Relaxed structures from a DFT study of these cases:
- S in place of one Ti atom 1.3 Å below the Al-terminated Al3Ti(110) surface
- S in place of one Ti atom 4.0 Å below the Al-terminated Al3Ti(110) surface

They can include metastable forms, forms that only their symmetry keeps from distorting, and reference structures, such as a clean host or a free molecule. Many lattices were held, and may come from another functional. Learned potentials proposed many of the starting structures, and made any amorphous part.

A slab (42 Al, 1 S and 11 Ti atoms), relaxed in rev-vdW-DF2 with the first 18 atoms held:
54
Lattice="9.1961 0 0 -4.0263 7.6053 0 0 0 24.3" pbc="T T F"
Al 4.598 0 5.5
Al 6.992 1.268 5.5
Al 0.191 2.535 5.5
Al 2.585 3.803 5.5
Al 4.979 5.07 5.5
Al -1.823 6.338 5.5
Ti 0 0 6.854
Al 2.394 1.268 6.854
Ti 4.789 2.535 6.854
Al -2.013 3.803 6.854
Ti 0.381 5.07 6.854
Al 2.776 6.338 6.854
Al 4.598 0 8.209
Al 6.992 1.268 8.209
Al 0.191 2.535 8.209
Al 2.585 3.803 8.209
Al 4.979 5.07 8.209
Al -1.823 6.338 8.209
Ti 2.391 1.266 9.619
Al 4.79 2.536 9.563
Ti -2.008 3.805 9.62
Al 0.388 5.074 9.568
Al 5.164 7.602 9.571
Ti 2.773 6.337 9.682
Al 4.6 0.005 10.934
Al 6.993 1.264 10.94
Al 0.2 2.533 10.921
Al 2.59 3.802 10.934
Al 4.976 5.073 10.941
Al -1.819 6.347 10.921
Al 2.4 1.272 12.306
Ti 4.806 2.544 12.267
Al -1.999 3.812 12.292
Ti 0.396 5.078 12.26
Ti 5.163 7.602 12.266
Al 2.771 6.336 12.51
Al 4.572 0.043 13.626
Al 0.211 2.523 13.612
Al 2.605 3.758 13.626
Al -1.821 6.362 13.611
Al 7.026 1.299 13.659
Al 5.024 5.081 13.66
Ti 2.416 1.279 15.043
Ti -1.93 3.847 14.976
Al 0.45 5.109 15.003
Al 4.849 2.566 15.06
Al 5.097 7.569 15.116
Al 0.215 2.52 16.251
Al -1.823 6.368 16.251
Al 6.943 1.512 16.421
Al 5.155 4.889 16.424
Al 4.549 0.242 16.494
Al 2.757 3.626 16.494
S 1.84 5.843 16.704

A slab (42 Al, 1 S and 11 Ti atoms), relaxed in rev-vdW-DF2 with the first 18 atoms held:
54
Lattice="9.1961 0 0 -4.0263 7.6053 0 0 0 24.3" pbc="T T F"
Al 4.598 0 5.5
Al 6.992 1.268 5.5
Al 0.191 2.535 5.5
Al 2.585 3.803 5.5
Al 4.979 5.07 5.5
Al -1.823 6.338 5.5
Ti 0 0 6.854
Al 2.394 1.268 6.854
Ti 4.789 2.535 6.854
Al -2.013 3.803 6.854
Ti 0.381 5.07 6.854
Al 2.776 6.338 6.854
Al 4.598 0 8.209
Al 6.992 1.268 8.209
Al 0.191 2.535 8.209
Al 2.585 3.803 8.209
Al 4.979 5.07 8.209
Al -1.823 6.338 8.209
Ti 2.393 1.267 9.618
Al 4.792 2.536 9.582
Ti -2.002 3.808 9.629
Al 0.383 5.071 9.562
Al 5.168 7.604 9.558
Ti 2.77 6.335 9.654
Al 7.004 1.289 10.917
Al 0.193 2.546 10.931
Al 2.584 3.812 10.946
Al 5.004 5.067 10.917
Al -1.812 6.333 10.931
Al 0.579 7.599 10.946
Ti 0.01 0.005 12.251
Al 2.356 1.248 12.267
Ti 4.797 2.539 12.315
Ti 0.411 5.086 12.291
Al 2.878 6.391 12.33
Al -1.981 3.82 12.352
Al 7.003 1.329 13.622
Al 0.178 2.523 13.638
Al 5.036 5.045 13.622
Al -1.84 6.334 13.639
Al 4.46 0.133 13.666
Al 2.617 3.614 13.666
S 1.67 5.753 14.392
Ti 2.315 1.226 14.972
Al 4.946 7.487 15.046
Ti 7.156 3.789 15.107
Al 4.762 2.522 15.189
Al 0.234 4.993 16.203
Al 0.142 2.354 16.278
Al -2 6.4 16.28
Al 6.858 1.222 16.357
Al 4.866 4.985 16.357
Al 4.345 0.179 16.539
Al 2.589 3.494 16.539

A slab (42 Al, 1 S and 11 Ti atoms), relaxed in rev-vdW-DF2 with the first 18 atoms held:
54
Lattice="9.1961 0 0 -4.0263 7.6053 0 0 0 24.3" pbc="T T F"
Al 4.598 0 5.5
Al 6.992 1.268 5.5
Al 0.191 2.535 5.5
Al 2.585 3.803 5.5
Al 4.979 5.07 5.5
Al -1.823 6.338 5.5
Ti 0 0 6.854
Al 2.394 1.268 6.854
Ti 4.789 2.535 6.854
Al -2.013 3.803 6.854
Ti 0.381 5.07 6.854
Al 2.776 6.338 6.854
Al 4.598 0 8.209
Al 6.992 1.268 8.209
Al 0.191 2.535 8.209
Al 2.585 3.803 8.209
Al 4.979 5.07 8.209
Al -1.823 6.338 8.209
Ti 2.392 1.266 9.621
Al 4.79 2.533 9.566
Ti -2.01 3.803 9.621
Al 0.387 5.075 9.564
Al 5.162 7.603 9.564
Ti 2.774 6.339 9.672
Al 6.991 1.263 10.946
Al 0.192 2.534 10.92
Al 2.589 3.807 10.934
Al 4.973 5.069 10.934
Al -1.823 6.336 10.921
Al 0.576 7.604 10.946
Ti 9.192 0.002 12.252
Al 2.395 1.266 12.3
Ti 4.791 2.529 12.271
Al -2.013 3.801 12.3
Ti 0.381 5.074 12.252
Al 2.771 6.345 12.489
Al 0.182 2.546 13.609
Al 2.573 3.776 13.64
Al 5.008 5.064 13.64
Al -1.827 6.35 13.609
Al 4.573 0.011 13.681
Al 6.996 1.295 13.68
Ti 2.369 1.251 14.985
Ti -1.987 3.813 14.985
Al 4.776 2.556 15.085
Al 0.471 5.122 15.085
Al 5.074 7.56 15.085
Al 0.255 2.578 16.239
Al -1.898 6.307 16.239
Al 2.663 3.725 16.412
Al 4.997 4.96 16.412
Al 4.286 0.246 16.559
Al 6.962 1.66 16.556
S 5.998 0.247 17.975

A slab (42 Al, 1 S and 11 Ti atoms), relaxed in rev-vdW-DF2 with the first 18 atoms held:
54
Lattice="9.1961 0 0 -4.0263 7.6053 0 0 0 24.3" pbc="T T F"
Al 4.598 0 5.5
Al 6.992 1.268 5.5
Al 0.191 2.535 5.5
Al 2.585 3.803 5.5
Al 4.979 5.07 5.5
Al -1.823 6.338 5.5
Ti 0 0 6.854
Al 2.394 1.268 6.854
Ti 4.789 2.535 6.854
Al -2.013 3.803 6.854
Ti 0.381 5.07 6.854
Al 2.776 6.338 6.854
Al 4.598 0 8.209
Al 6.992 1.268 8.209
Al 0.191 2.535 8.209
Al 2.585 3.803 8.209
Al 4.979 5.07 8.209
Al -1.823 6.338 8.209
Al 0.009 0.004 9.574
Ti 2.4 1.271 9.603
Ti 7.173 3.797 9.638
Al 0.376 5.067 9.565
Ti 2.782 6.341 9.646
Al 4.781 2.532 9.72
Al 7.013 1.279 10.925
Al 0.172 2.546 10.939
Al 2.548 3.816 10.884
Al 5 5.081 10.925
Al -1.824 6.316 10.939
Al 0.562 7.567 10.884
Al 2.393 1.265 12.224
Ti 0.016 0.009 12.298
Ti 0.411 5.086 12.294
Al 2.814 6.358 12.315
Al 7.106 3.762 12.378
S 4.22 2.235 13.449
Al 7.095 1.273 13.727
Al 0.236 2.557 13.653
Al 5.042 5.153 13.728
Al -1.779 6.363 13.653
Al 2.473 3.972 13.759
Al 0.648 7.418 13.759
Ti 2.831 6.368 15.035
Ti 2.519 1.334 15.105
Al 0.091 0.049 15.151
Ti -1.959 3.832 15.155
Al 0.401 5.082 15.294
Al 4.879 2.584 15.828
Al 0.272 2.555 16.326
Al -1.762 6.395 16.326
Al 7.098 1.236 16.377
Al 2.614 3.898 16.411
Al 5.012 5.176 16.378
Al 0.667 7.577 16.411

A slab (42 Al, 1 S and 11 Ti atoms), relaxed in rev-vdW-DF2 with the first 18 atoms held:
54
Lattice="9.1961 0 0 -4.0263 7.6053 0 0 0 24.3" pbc="T T F"
Al 4.598 0 5.5
Al 6.992 1.268 5.5
Al 0.191 2.535 5.5
Al 2.585 3.803 5.5
Al 4.979 5.07 5.5
Al -1.823 6.338 5.5
Ti 0 0 6.854
Al 2.394 1.268 6.854
Ti 4.789 2.535 6.854
Al -2.013 3.803 6.854
Ti 0.381 5.07 6.854
Al 2.776 6.338 6.854
Al 4.598 0 8.209
Al 6.992 1.268 8.209
Al 0.191 2.535 8.209
Al 2.585 3.803 8.209
Al 4.979 5.07 8.209
Al -1.823 6.338 8.209
Al 0.007 0.003 9.562
Ti 2.401 1.271 9.633
Ti 7.176 3.799 9.633
Al 0.375 5.066 9.562
Ti 2.776 6.338 9.634
Al 4.789 2.535 9.72
Al 7.018 1.269 10.904
Al 0.191 2.535 10.943
Al 2.559 3.802 10.904
Al 4.994 5.091 10.905
Al -1.823 6.338 10.943
Al 0.557 7.585 10.904
Al 2.446 1.296 12.323
Al 7.131 3.776 12.323
Ti 0.397 5.079 12.267
Al 2.775 6.339 12.297
Ti 5.154 7.597 12.267
Al 0.191 2.536 13.645
Al -1.823 6.339 13.645
Al 7.077 1.208 13.704
Al 2.5 3.864 13.704
Al 4.977 5.175 13.705
Al 0.574 7.502 13.704
S 4.788 2.535 13.879
Ti 2.775 6.338 15
Ti 2.53 1.34 15.108
Ti 7.047 3.732 15.108
Al 0.08 0.043 15.161
Al 0.301 5.029 15.161
Al 0.19 2.536 16.328
Al 4.788 2.536 16.263
Al -1.823 6.339 16.328
Al 7.074 1.146 16.366
Al 2.502 3.927 16.366
Al 4.923 5.208 16.366
Al 0.627 7.469 16.366
